Relaxed surfaces of Ra2VN2O2H (Pnma)

Miller indices refer to the conventional cell with roughly a = 8.0 Å, b = 6.1 Å, c = 10.8 Å. A slab's termination, or an adsorbate's site, needn't be the most stable one. Unless it was free, the lattice is the bulk crystal's, which may come from another functional.

A (001) slab (4 H, 8 N, 8 O, 8 Ra and 4 V atoms), relaxed in r2SCAN+rVV10:
32
Lattice="6.0717 0 0 0 8.1102 0 0 0 25.3024" pbc="T T F"
H 4.554 4.179 7.912
Ra 1.518 3.759 8.147
O 3.08 1.544 8.468
O 6.027 1.544 8.468
N 4.554 4.079 8.944
V 4.554 2.202 9.142
N 1.518 6.289 9.19
Ra 4.554 7.006 9.243
Ra 1.518 1.145 10.69
N 4.554 1.743 10.771
V 1.518 5.948 10.824
N 1.518 4.09 10.94
O 0.063 6.684 11.532
O 2.973 6.684 11.532
H 1.518 3.739 11.909
Ra 4.554 4.236 12.016
Ra 4.554 0.181 13.286
H 1.518 7.794 13.394
O 0.063 2.629 13.77
O 2.973 2.629 13.77
N 1.518 0.035 14.362
V 1.518 1.893 14.479
N 4.554 5.798 14.532
Ra 1.518 5.2 14.612
N 1.518 2.234 16.113
Ra 4.554 2.95 16.06
V 4.554 6.257 16.16
N 4.554 0.024 16.358
O 3.08 5.6 16.835
O 6.027 5.6 16.835
Ra 1.518 7.814 17.155
H 4.554 0.124 17.391

A (101) slab (8 H, 16 N, 16 O, 16 Ra and 8 V atoms), relaxed in r2SCAN+rVV10:
64
Lattice="6.0717 0 0 0 13.4452 0 0 0 28.5275" pbc="T T F"
O 3.042 10.881 8.201
O 6.066 10.881 8.201
Ra 1.518 3.153 8.442
N 4.554 3.641 8.741
Ra 1.518 8.985 9.004
V 4.554 10.586 9.016
H 1.518 5.99 9.648
N 4.554 8.959 9.56
Ra 1.518 12.601 9.723
O 3.038 1.589 9.944
O 6.069 1.589 9.944
V 4.554 2.516 9.984
Ra 4.554 6.058 10.1
H 4.554 12.646 10.052
N 1.518 5.239 10.364
N 4.554 11.724 10.522
N 4.554 3.55 11.546
N 1.518 10.267 11.639
H 1.518 9.276 11.925
V 1.518 6.166 12.018
Ra 1.518 2.566 12.184
O 0.049 7.132 12.178
O 2.987 7.132 12.178
Ra 4.554 9.493 12.309
H 4.554 2.91 12.358
N 1.518 13.023 12.538
Ra 4.554 13.26 12.85
V 1.518 11.427 13.086
N 1.518 5.106 13.307
Ra 4.554 5.335 13.785
O 0.071 11.202 14.08
O 2.965 11.202 14.08
O 3.107 2.243 14.447
O 6 2.243 14.447
Ra 1.518 8.11 14.742
N 4.554 8.34 15.22
V 4.554 2.018 15.442
Ra 1.518 0.185 15.678
N 4.554 0.423 15.99
Ra 1.518 3.952 16.219
H 1.518 10.536 16.17
O 3.085 6.313 16.349
O 6.022 6.313 16.349
Ra 4.554 10.88 16.343
V 4.554 7.279 16.509
H 4.554 4.169 16.603
N 4.554 3.178 16.889
N 1.518 9.896 16.982
N 1.518 1.722 18.005
N 4.554 8.206 18.163
Ra 1.518 7.387 18.427
H 1.518 0.799 18.475
V 1.518 10.929 18.543
O 0.003 11.857 18.583
O 3.033 11.857 18.583
Ra 4.554 0.844 18.805
H 4.554 7.455 18.88
N 1.518 4.486 18.967
V 1.518 2.859 19.511
Ra 4.554 4.46 19.524
N 1.518 9.804 19.787
Ra 4.554 10.292 20.086
O 0.006 2.564 20.326
O 3.03 2.564 20.326

A (210) slab (16 H, 32 N, 32 O, 32 Ra and 16 V atoms), relaxed in r2SCAN+rVV10:
128
Lattice="10.7238 0 0 0 14.6026 0 0 0 30.2564" pbc="T T F"
O 8.359 1.112 8.472
O 7.726 8.413 8.472
H 4.005 6.023 8.672
H 1.357 13.324 8.672
N 0.384 2.305 9.014
N 4.978 9.606 9.014
Ra 7.343 5.938 9.235
Ra 8.742 13.239 9.235
V 9.523 2.038 9.454
V 6.562 9.34 9.454
N 3.628 5.691 9.56
N 1.734 12.993 9.56
O 8.746 3.598 9.854
O 7.339 10.9 9.854
Ra 6.2 2.006 9.988
Ra 9.885 9.307 9.988
Ra 0.792 4.814 10.121
Ra 4.57 12.115 10.121
O 3.682 3.017 10.853
V 4.263 4.689 10.927
O 1.68 10.318 10.853
V 1.099 11.99 10.927
Ra 1.875 0.963 10.961
N 9.689 1.009 11.021
Ra 3.487 8.264 10.961
N 6.397 8.31 11.021
N 5.949 4.569 11.088
O 9.206 6.383 11.066
N 10.136 11.87 11.088
O 6.88 13.684 11.066
H 8.723 0.81 11.33
H 7.363 8.112 11.33
N 4.544 0.032 12.207
N 0.818 7.333 12.207
O 3.711 5.428 12.433
O 1.651 12.729 12.433
H 1.922 3.717 12.469
V 9.91 7.15 12.507
H 3.44 11.019 12.469
V 6.176 14.451 12.507
Ra 8.703 3.627 12.576
Ra 7.383 10.929 12.576
O 6.837 1.493 12.706
N 0.928 3.505 12.651
O 9.248 8.794 12.706
N 4.434 10.807 12.651
Ra 5.981 6.672 13.309
Ra 10.104 13.973 13.309
Ra 4.524 2.773 13.669
Ra 0.838 10.074 13.669
O 1.717 0.918 13.918
O 3.645 8.219 13.918
N 9.721 6.156 14.079
N 6.364 13.458 14.079
V 0.882 2.46 14.179
V 4.48 9.761 14.179
H 8.731 6.042 14.347
H 7.354 13.343 14.347
Ra 1.958 6.005 14.419
Ra 3.404 13.306 14.419
N 10.004 2.12 14.566
N 6.081 9.421 14.566
O 6.967 3.974 14.714
O 9.119 11.275 14.714
O 1.605 3.327 15.542
O 3.757 10.629 15.542
N 4.642 5.181 15.69
N 0.719 12.482 15.69
Ra 7.319 1.296 15.837
Ra 8.766 8.598 15.837
H 3.369 1.26 15.91
H 1.992 8.561 15.91
V 6.244 4.841 16.078
V 9.841 12.143 16.078
N 4.359 1.145 16.177
N 1.002 8.446 16.177
O 7.079 6.384 16.338
O 9.007 13.685 16.338
Ra 9.886 4.529 16.587
Ra 6.2 11.83 16.587
Ra 0.619 0.629 16.948
Ra 4.743 7.931 16.948
N 6.289 3.796 17.605
O 1.475 5.809 17.55
N 9.796 11.097 17.605
O 3.886 13.11 17.55
V 4.548 0.152 17.75
Ra 3.341 3.674 17.681
V 0.814 7.453 17.75
Ra 2.021 10.975 17.681
O 9.073 1.874 17.823
H 7.284 3.584 17.788
O 7.013 9.175 17.823
H 8.802 10.885 17.788
N 9.906 7.269 18.05
N 6.179 14.571 18.05
H 3.361 6.491 18.927
H 2.001 13.792 18.927
O 3.844 0.919 19.19
N 0.587 2.732 19.169
N 4.327 6.292 19.236
O 1.518 8.22 19.19
N 4.775 10.034 19.169
N 1.035 13.594 19.236
V 9.625 2.613 19.33
Ra 7.236 6.339 19.296
V 6.461 9.914 19.33
Ra 8.849 13.64 19.296
O 9.044 4.284 19.403
O 7.042 11.585 19.403
Ra 6.154 2.488 20.135
Ra 9.932 9.789 20.135
Ra 0.838 5.296 20.268
Ra 4.523 12.597 20.268
O 3.385 3.703 20.402
O 1.977 11.004 20.402
N 8.99 1.61 20.697
N 7.096 8.911 20.697
V 4.162 5.263 20.803
V 1.2 12.564 20.803
Ra 1.981 1.364 21.021
Ra 3.381 8.665 21.021
N 5.746 4.996 21.242
N 10.34 12.298 21.242
H 9.366 1.279 21.584
H 6.719 8.58 21.584
O 2.997 6.19 21.784
O 2.364 13.491 21.784

A (013) slab (16 H, 32 N, 32 O, 32 Ra and 16 V atoms), relaxed in r2SCAN+rVV10:
128
Lattice="8.1102 0 0 0 21.1374 0 0 0 27.996" pbc="T T F"
O 1.311 1.474 8.031
O 2.744 12.043 8.031
H 4.081 0.901 8.341
N 6.733 3.71 8.311
H 8.084 11.47 8.341
N 5.433 14.279 8.311
Ra 1.394 3.913 8.894
Ra 2.661 14.482 8.894
Ra 4.291 7.597 9.038
Ra 7.874 18.166 9.038
N 3.916 0.675 9.334
N 4.096 4.725 9.269
N 0.139 11.244 9.334
N 8.069 15.294 9.269
V 2.05 0.705 9.374
V 2.005 11.274 9.374
V 5.967 4.563 9.5
V 6.199 15.132 9.5
Ra 6.818 1.233 9.572
O 6.562 6.253 9.644
O 2.613 9.62 9.631
Ra 5.348 11.801 9.572
O 5.604 16.822 9.644
O 1.442 20.189 9.631
Ra 0.151 8.29 10.099
Ra 3.904 18.859 10.099
H 3.752 5.053 10.191
H 0.304 15.622 10.191
N 1.529 1.625 10.731
N 2.527 12.194 10.731
O 6.313 3.678 11.017
O 2.601 7.05 10.974
N 5.714 9 11.034
O 5.852 14.247 11.017
O 1.454 17.618 10.974
N 6.451 19.568 11.034
H 7.927 5.724 11.533
H 4.238 16.293 11.533
Ra 4.041 2.311 11.892
Ra 0.014 12.879 11.892
N 0.12 6.192 12.404
V 1.967 6.181 12.396
Ra 2.9 9.649 12.365
V 2.089 16.75 12.396
N 3.935 16.761 12.404
Ra 1.155 20.218 12.365
O 6.58 0.825 12.49
O 2.566 4.527 12.513
V 6.224 9.75 12.467
N 8.077 9.772 12.492
O 5.586 11.394 12.49
O 1.489 15.096 12.513
N 4.088 20.34 12.492
V 5.941 20.319 12.467
Ra 5.352 6.194 12.621
Ra 6.813 16.762 12.621
Ra 0.044 3.064 13.021
Ra 4.011 13.633 13.021
H 0.304 10.153 13.389
H 3.751 20.722 13.389
N 2.493 7 13.763
O 5.599 8.847 13.838
N 1.562 17.568 13.763
O 6.566 19.416 13.838
O 2.511 1.825 14.158
N 5.617 3.673 14.233
O 1.544 12.394 14.158
N 6.549 14.242 14.233
H 7.806 0.52 14.607
H 4.359 11.089 14.607
Ra 8.066 7.609 14.975
Ra 4.099 18.178 14.975
Ra 2.758 4.479 15.375
Ra 1.297 15.048 15.375
N 0.033 0.901 15.504
V 1.886 0.923 15.529
O 5.544 6.145 15.483
O 1.53 9.848 15.506
V 2.169 11.491 15.529
N 4.022 11.47 15.504
O 6.621 16.714 15.483
O 2.525 20.417 15.506
Ra 5.21 1.024 15.631
V 6.144 4.492 15.6
N 7.99 4.48 15.592
Ra 6.955 11.592 15.631
N 4.175 15.049 15.592
V 6.022 15.06 15.6
Ra 4.069 8.362 16.104
Ra 8.096 18.931 16.104
H 0.183 4.949 16.463
H 3.872 15.517 16.463
N 2.396 1.673 16.962
O 5.509 3.623 17.022
O 1.797 6.994 16.979
N 1.659 12.242 16.962
O 6.656 14.192 17.022
O 2.258 17.563 16.979
N 6.582 9.047 17.265
N 5.584 19.616 17.265
H 4.359 5.62 17.805
H 7.807 16.188 17.805
Ra 7.959 2.383 17.897
Ra 4.206 12.951 17.897
O 5.497 1.053 18.365
O 1.549 4.419 18.352
Ra 1.293 9.44 18.424
O 6.669 11.622 18.365
O 2.507 14.988 18.352
Ra 2.763 20.009 18.424
V 2.144 6.11 18.496
V 1.911 16.679 18.496
V 6.06 9.968 18.622
V 6.105 20.536 18.622
N 4.014 5.948 18.727
N 4.194 9.998 18.662
N 0.041 16.516 18.727
N 7.971 20.566 18.662
Ra 3.819 3.076 18.958
Ra 0.236 13.645 18.958
Ra 6.716 6.759 19.102
Ra 5.449 17.328 19.102
N 1.377 6.963 19.685
H 4.029 9.772 19.655
N 2.678 17.532 19.685
H 0.026 20.341 19.655
O 6.799 9.198 19.965
O 5.366 19.767 19.965

A (001) slab (8 H, 16 N, 16 O, 16 Ra and 8 V atoms), relaxed in r2SCAN+rVV10 with the first 36 atoms held:
64
Lattice="6.0717 0 0 0 8.1102 0 0 0 36.0262" pbc="T T F"
H 1.518 3.814 11.922
Ra 4.554 4.15 11.981
Ra 4.554 0.095 13.322
H 1.518 7.869 13.38
O 0.06 2.578 13.652
O 2.975 2.578 13.652
N 1.518 0.075 14.362
V 1.518 1.926 14.411
Ra 1.518 5.294 14.645
N 4.554 5.681 14.647
N 1.518 2.43 16.017
Ra 4.554 2.816 16.019
V 4.554 6.184 16.253
N 4.554 8.035 16.302
O 3.096 5.533 17.013
O 6.011 5.533 17.013
H 4.554 0.241 17.284
Ra 1.518 8.015 17.342
Ra 1.518 3.96 18.684
H 4.554 4.296 18.742
O 3.096 1.478 19.014
O 6.011 1.478 19.014
N 4.554 3.98 19.724
V 4.554 2.129 19.773
N 1.518 6.485 20.009
Ra 4.554 6.872 20.007
Ra 1.518 1.239 21.381
N 4.554 1.625 21.379
V 1.518 5.981 21.615
N 1.518 4.13 21.664
O 0.06 6.633 22.374
O 2.975 6.633 22.374
H 1.518 3.814 22.646
Ra 4.554 4.15 22.704
Ra 4.554 0.095 24.046
H 1.518 7.869 24.104
H 4.554 4.168 7.92
Ra 1.518 3.76 8.153
O 3.076 1.533 8.438
O 6.032 1.533 8.438
N 4.554 4.055 8.951
V 4.554 2.171 9.115
N 1.518 6.306 9.215
Ra 4.554 6.989 9.273
Ra 1.518 1.145 10.695
N 4.554 1.684 10.738
V 1.518 5.941 10.843
N 1.518 4.087 10.929
O 0.06 6.649 11.576
O 2.976 6.649 11.576
O 0.06 2.593 24.45
O 2.976 2.593 24.45
N 1.518 0.032 25.097
V 1.518 1.886 25.183
Ra 1.518 5.2 25.332
N 4.554 5.739 25.289
N 1.518 2.251 26.812
Ra 4.554 2.934 26.753
V 4.554 6.226 26.911
N 4.554 0 27.075
O 3.076 5.589 27.588
O 6.032 5.589 27.588
Ra 1.518 7.815 27.873
H 4.554 0.113 28.106
